Relaxed structures: P4/nmm NdOCl(001) on F-43m GaP(100)

2 cells of NdOCl(001) on 2 of GaP(100), with [1-10] along [001]; the film is strained by −4.7% and −4.7% in the plane and +5.8% along its normal. The learned potential PET-MAD placed the film on the substrate, for up to three pairs of terminations. DFT then relaxed up to 6 Å on each side of the interface, with the rest of the substrate held and the rest of the film rigid, and the same atoms of each slab alone.

The interface (12 Cl, 14 Ga, 12 Nd, 12 O and 14 P atoms), relaxed in r2SCAN+rVV10:
64
Lattice="3.8427 3.8427 0 -3.8427 3.8427 0 0 0 53.76" pbc="T T F"
Ga 1.922 1.923 7.339
P -1.916 3.591 7.47
P 1.925 4.096 7.469
Ga -3.838 3.842 8.916
Ga 0.003 3.841 8.917
P 0.007 1.92 10.301
P -0.002 5.763 10.3
Ga -1.92 1.922 11.648
Ga -1.917 5.763 11.656
P -1.921 3.843 13.009
P 1.921 3.843 13.009
Ga 0 0 14.368
Ga 0 3.843 14.368
P 0 1.921 15.726
P 0 5.764 15.726
Ga -1.921 1.921 17.085
Ga 1.921 1.921 17.085
P -1.921 3.843 18.444
P 1.921 3.843 18.444
Ga 0 0 19.811
Ga 0 3.842 19.801
P 0.002 1.928 21.164
P 0.002 5.756 21.164
Ga -1.92 1.921 22.541
Ga -1.919 5.763 22.541
P -2.175 3.842 23.967
P 2.178 3.842 23.967
Ga 0.002 3.842 24.253
Cl 0 1.977 26.401
Cl 0 5.71 26.401
Nd -1.921 3.844 27.789
Nd 1.922 3.844 27.789
O 0 0.001 29.047
O -1.921 1.922 29.056
O 1.922 1.922 29.056
O 0.001 3.844 29.063
Nd 0.001 1.922 30.32
Nd 0.001 5.766 30.32
Cl -1.921 3.844 31.714
Cl 1.922 3.844 31.714
Cl 0.001 1.923 33.528
Cl 0.001 5.766 33.528
Nd -1.921 3.845 34.923
Nd 1.922 3.845 34.923
O 0.001 0.002 36.198
O -1.921 1.923 36.201
O 1.922 1.923 36.201
O 0.001 3.845 36.198
Nd 0 1.923 37.475
Nd 0 5.765 37.475
Cl -1.921 3.844 38.872
Cl 1.922 3.844 38.872
Cl 0.001 1.923 40.685
Cl 0.001 5.766 40.685
Nd -1.92 3.845 42.137
Nd 1.923 3.845 42.137
O -1.916 1.925 43.455
O -3.837 3.846 43.452
O 0.006 3.846 43.452
O -1.916 5.767 43.455
Nd 0.002 1.923 44.774
Nd 0.002 5.766 44.774
Cl -1.919 3.846 46.285
Cl 1.924 3.846 46.285

The strained slab of P4/nmm NdOCl(001) alone (12 Cl, 12 Nd and 12 O atoms), relaxed in r2SCAN+rVV10:
36
Lattice="3.8427 3.8427 0 -3.8427 3.8427 0 0 0 33.6" pbc="T T F"
Cl 0.001 1.923 6.911
Cl 0 5.765 6.911
Nd -1.921 3.844 8.384
Nd 1.922 3.844 8.384
O 0 0.001 9.649
O -1.921 1.922 9.649
O 1.922 1.922 9.649
O 0 3.844 9.649
Nd 0 1.922 10.914
Nd 0 5.765 10.914
Cl -1.921 3.844 12.314
Cl 1.921 3.844 12.314
Cl 0.001 1.923 14.127
Cl 0.001 5.766 14.127
Nd -1.921 3.844 15.523
Nd 1.921 3.844 15.523
O 0 0.002 16.798
O -1.921 1.923 16.8
O 1.921 1.923 16.8
O 0 3.844 16.798
Nd 0 1.923 18.074
Nd 0 5.765 18.074
Cl -1.921 3.844 19.472
Cl 1.921 3.844 19.472
Cl 0.001 1.923 21.285
Cl 0.001 5.766 21.285
Nd -1.92 3.845 22.737
Nd 1.923 3.845 22.737
O -1.916 1.925 24.055
O -3.838 3.846 24.052
O 0.005 3.846 24.052
O -1.916 5.767 24.055
Nd 0.001 1.923 25.374
Nd 0.001 5.766 25.374
Cl -1.92 3.846 26.884
Cl 1.923 3.846 26.884

The interface (12 Cl, 14 Ga, 12 Nd, 12 O and 14 P atoms), relaxed in r2SCAN+rVV10:
64
Lattice="3.8427 3.8427 0 -3.8427 3.8427 0 0 0 56" pbc="T T F"
P -1.919 3.831 7.003
Ga -3.376 3.841 8.696
Ga -0.467 3.842 8.7
P 0.002 1.92 9.978
P 0 5.765 9.978
Ga 1.923 1.947 11.358
Ga 1.922 5.737 11.356
P -1.922 3.842 12.7
P 1.921 3.842 12.727
Ga 0 0 14.066
Ga 0 3.843 14.066
P 0 1.921 15.425
P 0 5.764 15.425
Ga -1.921 1.921 16.784
Ga 1.921 1.921 16.784
P -1.921 3.843 18.142
P 1.921 3.843 18.142
Ga 0 0 19.501
Ga 0 3.843 19.501
P -0.021 1.921 20.869
P 0.027 5.764 20.852
Ga -1.904 5.763 22.167
Ga 1.903 5.763 22.276
P 1.977 3.783 23.597
P -1.866 3.901 23.597
Ga 0.063 0.441 24.89
Ga 0.063 3.398 24.89
P -0.609 1.92 26.42
Cl 1.842 3.822 28.936
Cl -2.001 3.856 28.936
Nd -0.074 1.917 30.379
Nd -0.076 5.76 30.399
O 1.845 1.917 31.655
O -0.075 3.837 31.653
O 3.768 3.84 31.653
O 1.848 5.76 31.651
Nd -1.996 3.838 32.918
Nd 1.847 3.839 32.918
Cl -0.074 1.917 34.31
Cl -0.074 5.76 34.31
Cl -1.995 3.839 36.123
Cl 1.848 3.839 36.123
Nd -0.074 1.918 37.519
Nd -0.074 5.761 37.519
O 1.847 1.918 38.794
O -0.074 3.839 38.796
O 3.768 3.839 38.796
O 1.847 5.761 38.794
Nd -1.996 3.839 40.07
Nd 1.847 3.839 40.07
Cl -0.074 1.917 41.468
Cl -0.074 5.76 41.468
Cl -1.995 3.839 43.281
Cl 1.848 3.839 43.281
Nd -0.073 1.918 44.733
Nd -0.073 5.761 44.733
O 1.852 1.919 46.048
O 1.852 5.762 46.048
O -0.069 3.841 46.051
O 3.773 3.841 46.051
Nd -1.994 3.84 47.37
Nd 1.849 3.84 47.37
Cl -0.073 1.92 48.88
Cl -0.073 5.763 48.88
